Relaxed structures: Fm-3m La(110) on Cmcm TiSi2(021)

4 cells of La(110) on 3 of TiSi2(021), with [1-11] along [31-2]; the film is strained by +2.7% and +0.5% in the plane and −1.5% along its normal. The learned potential PET-MAD placed the film on the substrate, for up to three pairs of terminations. DFT then relaxed up to 6 Å on each side of the interface, with the rest of the substrate held and the rest of the film rigid, and the same atoms of each slab alone.

The interface (La28Si48Ti24), relaxed in r2SCAN+rVV10:
100
Lattice="5.2836 7.6333 0 -5.2836 7.6333 0 0 0 38.4" pbc="T T F"
Si -0.002 2.652 7.419
Si -1.763 10.286 7.419
Si 1.759 10.286 7.419
Si -3.523 6.154 7.777
Si 0 6.154 7.777
Si 3.522 6.154 7.777
Ti -3.524 8.674 8.47
Ti -0.001 8.674 8.47
Ti 3.521 8.674 8.47
Ti -1.762 4.281 8.695
Ti 1.76 4.281 8.695
Ti -0.001 11.914 8.695
Si -1.76 6.868 9.296
Si 1.762 6.868 9.296
Si 0.001 14.501 9.296
Si -0.001 2.443 9.726
Si -1.762 10.077 9.726
Si 1.76 10.077 9.726
Si -0.002 4.677 10.522
Si -1.763 12.31 10.522
Si 1.759 12.31 10.522
Si -3.52 7.742 10.924
Si 0.002 7.742 10.924
Si 3.524 7.742 10.924
Ti -1.762 2.666 11.595
Ti 1.76 2.666 11.595
Ti -0.001 10.3 11.595
Ti -1.762 5.973 11.86
Ti 1.761 5.973 11.86
Ti 0 13.607 11.86
Si 0 0.902 12.48
Si -1.761 8.536 12.48
Si 1.761 8.536 12.48
Si 0 4.025 12.846
Si -1.761 11.659 12.846
Si 1.761 11.659 12.846
Si -3.522 6.251 13.686
Si 0 6.251 13.686
Si 3.522 6.251 13.686
Si -3.522 9.38 14.089
Si -0.005 9.378 14.08
Si 3.527 9.378 14.08
Ti -1.765 4.326 14.7
Ti 1.761 4.326 14.71
Ti 0.004 11.959 14.7
Ti -1.767 7.604 14.989
Ti 1.761 7.602 14.981
Ti 0.006 15.237 14.989
Si 1.761 10.189 15.649
Si -0.004 2.564 15.66
Si -1.757 10.198 15.66
Si 0.001 5.648 16.012
Si 3.521 5.648 16.012
Si -3.522 5.667 16.002
Si 0.006 7.86 16.827
Si 3.516 7.859 16.827
Si -3.523 7.841 16.916
Si -1.787 3.409 17.306
Si 1.761 3.409 17.343
Si 0.026 11.042 17.306
Ti -1.793 6.02 17.813
Ti 1.761 5.984 17.844
Ti 0.032 13.653 17.813
Ti -0.008 1.587 18.046
Ti -1.753 9.22 18.046
Ti 1.762 9.216 18.045
Si -0.078 4.262 18.809
Si -1.684 11.896 18.808
Si 1.762 11.849 18.924
Si 0.06 7.552 19.164
Si 3.462 7.552 19.164
Si -3.523 7.797 19.422
La -1.649 2.446 20.77
La 1.761 3.115 20.778
La -0.112 10.081 20.768
La -1.565 6.018 21.009
La -0.197 13.651 21.009
La 1.761 7.289 21.715
La -3.523 8.183 22.917
La 1.762 11.448 23.446
La -0.354 4.123 24.104
La -1.408 11.756 24.107
La -0.499 7.944 24.238
La 4.021 7.942 24.242
La -3.522 6.031 26.079
La 1.761 6.031 26.079
La -3.522 9.848 26.079
La 1.761 9.848 26.079
La -0.869 4.117 27.956
La -0.869 7.934 27.956
La 4.415 7.933 27.956
La -0.869 11.75 27.956
La -3.509 6.006 29.744
La 1.774 6.005 29.744
La -3.509 9.822 29.744
La 1.774 9.822 29.744
La -0.887 4.105 31.341
La -0.887 7.921 31.341
La 4.396 7.921 31.341
La -0.887 11.738 31.341

The strained slab of Fm-3m La(110) alone (La28), relaxed in r2SCAN+rVV10:
28
Lattice="5.2836 7.6333 0 -5.2836 7.6333 0 0 0 24" pbc="T T F"
La -1.327 2.28 6.728
La -0.411 9.907 6.716
La -1.351 5.795 6.77
La -0.384 13.439 6.774
La 1.79 3.975 7.556
La 1.764 7.435 8.1
La -3.509 8.119 8.324
La 1.77 11.555 8.887
La -0.446 4.134 9.995
La -1.294 11.765 10.008
La -0.73 7.957 10.093
La 4.273 7.953 10.095
La -3.513 6.034 11.841
La 1.77 6.034 11.841
La -3.513 9.851 11.841
La 1.77 9.851 11.841
La -0.86 4.12 13.718
La -0.86 7.937 13.718
La 4.424 7.937 13.718
La -0.86 11.754 13.718
La -3.5 6.009 15.506
La 1.783 6.009 15.506
La -3.5 9.825 15.506
La 1.783 9.825 15.506
La -0.878 4.108 17.102
La -0.878 7.925 17.102
La 4.405 7.925 17.102
La -0.878 11.741 17.102
